Relaxed point defects in NbMo3B5 (I41/amd)

Each is one defect in a periodic cell, named by the atoms that it adds and removes. Nearby atoms may have rearranged, and its site needn't be the most stable one. Unless it was free, the lattice is the bulk crystal's, which may come from another functional.

One interstitial H atom (B80HMo48Nb16), relaxed in r2SCAN with the lattice free:
145
Lattice="-6.2723 -0.0002 -0.0004 -0.0002 -6.2723 0.0004 -1.5657 1.5657 36.4279" pbc="T T T"
Mo -4.703 -3.137 0.896
Mo -1.567 -3.137 0.896
Mo -4.702 -0.001 0.895
Mo -1.567 -0.001 0.896
B -6.272 -4.705 1.601
B -3.135 -4.705 1.602
B -6.272 -1.569 1.601
B -3.135 -1.569 1.602
B -4.704 -4.705 2.565
B -1.568 -4.705 2.566
B -4.704 -1.569 2.565
B -1.567 -1.569 2.565
Nb -6.272 -3.137 3.484
Nb -3.135 -3.137 3.484
Nb -6.271 -0.001 3.484
Nb -3.135 -0.001 3.484
B -4.704 -4.705 4.4
B -1.567 -4.705 4.4
B -4.703 -1.569 4.4
B -1.567 -1.569 4.4
B -6.272 -4.704 5.364
B -3.135 -4.704 5.364
B -6.271 -1.568 5.364
B -3.135 -1.568 5.364
Mo -4.703 -3.136 6.078
Mo -1.568 -3.136 6.078
Mo -4.703 0 6.077
Mo -1.568 0 6.077
Mo -6.271 -4.705 7.869
Mo -3.135 -4.705 7.869
Mo -6.271 -1.569 7.869
Mo -3.135 -1.569 7.869
B -4.704 -3.137 8.569
B -1.567 -3.137 8.569
B -4.704 -0.001 8.568
B -1.567 -0.001 8.569
B -4.703 -4.705 9.592
B -1.568 -4.705 9.592
B -4.703 -1.569 9.592
B -1.567 -1.568 9.592
Mo -6.272 -3.137 10.291
Mo -3.136 -3.137 10.29
Mo -6.272 -0.001 10.291
Mo -3.135 0 10.29
Mo -4.704 -4.706 12.084
Mo -1.566 -4.705 12.084
Mo -4.704 -1.57 12.082
Mo -1.566 -1.57 12.082
B -6.271 -3.136 12.796
B -3.135 -3.138 12.801
B -6.271 -0.003 12.796
B -3.135 -0.002 12.8
B -4.702 -3.137 13.762
B -1.569 -3.137 13.762
B -4.701 -0.001 13.761
B -1.569 -0.001 13.762
Nb -6.271 -4.705 14.671
Nb -3.135 -4.705 14.68
Nb -6.271 -1.569 14.675
Nb -3.135 -1.569 14.674
B -4.702 -3.142 15.602
B -1.567 -3.142 15.603
B -4.702 0.004 15.602
B -1.567 0.004 15.602
B -6.271 -3.16 16.535
B -6.271 0.022 16.534
B -3.135 -3.146 16.579
B -3.135 0.008 16.578
Mo -4.704 -4.705 17.279
Mo -1.567 -4.705 17.28
Mo -4.671 -1.569 17.251
Mo -1.6 -1.569 17.252
H -6.271 -1.57 18.209
Mo -3.134 -3.138 19.139
Mo -3.134 -0.003 19.139
Mo -6.27 -3.171 19.166
Mo -6.27 0.03 19.167
B -4.693 -4.706 19.84
B -1.575 -4.706 19.84
B -4.679 -1.57 19.883
B -1.589 -1.57 19.883
B -4.698 -3.138 20.816
B -1.571 -3.138 20.816
B -4.697 -0.001 20.816
B -1.571 -0.001 20.816
Nb -6.27 -4.706 21.744
Nb -3.134 -4.706 21.739
Nb -6.27 -1.57 21.743
Nb -3.134 -1.57 21.747
B -4.702 -3.14 22.657
B -1.566 -3.14 22.657
B -4.702 0 22.656
B -1.566 0 22.656
B -4.703 -4.706 23.618
B -1.567 -4.706 23.618
B -4.704 -1.57 23.622
B -1.565 -1.57 23.622
Mo -6.271 -3.137 24.336
Mo -3.135 -3.137 24.335
Mo -6.271 -0.003 24.336
Mo -3.135 -0.003 24.334
Mo -4.702 -4.706 26.128
Mo -1.566 -4.706 26.128
Mo -4.702 -1.57 26.127
Mo -1.566 -1.57 26.127
B -6.27 -3.138 26.826
B -3.134 -3.139 26.826
B -6.27 -0.002 26.826
B -3.134 -0.002 26.826
B -4.702 -3.138 27.849
B -1.566 -3.138 27.85
B -4.702 -0.002 27.849
B -1.566 -0.002 27.85
Mo -6.271 -4.706 28.549
Mo -3.134 -4.706 28.549
Mo -6.271 -1.57 28.549
Mo -3.134 -1.57 28.549
Mo -4.701 -3.139 30.341
Mo -1.565 -3.139 30.341
Mo -4.701 -0.002 30.341
Mo -1.565 -0.002 30.341
B -6.27 -4.706 31.054
B -3.133 -4.706 31.055
B -6.269 -1.57 31.054
B -3.133 -1.57 31.054
B -6.27 -3.138 32.018
B -3.134 -3.138 32.019
B -6.27 -0.002 32.018
B -3.134 -0.002 32.019
Nb -4.702 -4.706 32.934
Nb -1.566 -4.706 32.934
Nb -4.702 -1.57 32.934
Nb -1.566 -1.57 32.934
B -6.27 -3.138 33.853
B -3.134 -3.138 33.853
B -6.27 -0.003 33.852
B -3.134 -0.002 33.853
B -6.27 -4.706 34.817
B -3.134 -4.706 34.817
B -6.27 -1.57 34.817
B -3.134 -1.57 34.817
Mo -4.702 -3.138 35.522
Mo -1.566 -3.138 35.523
Mo -4.702 -0.001 35.522
Mo -1.566 -0.001 35.522
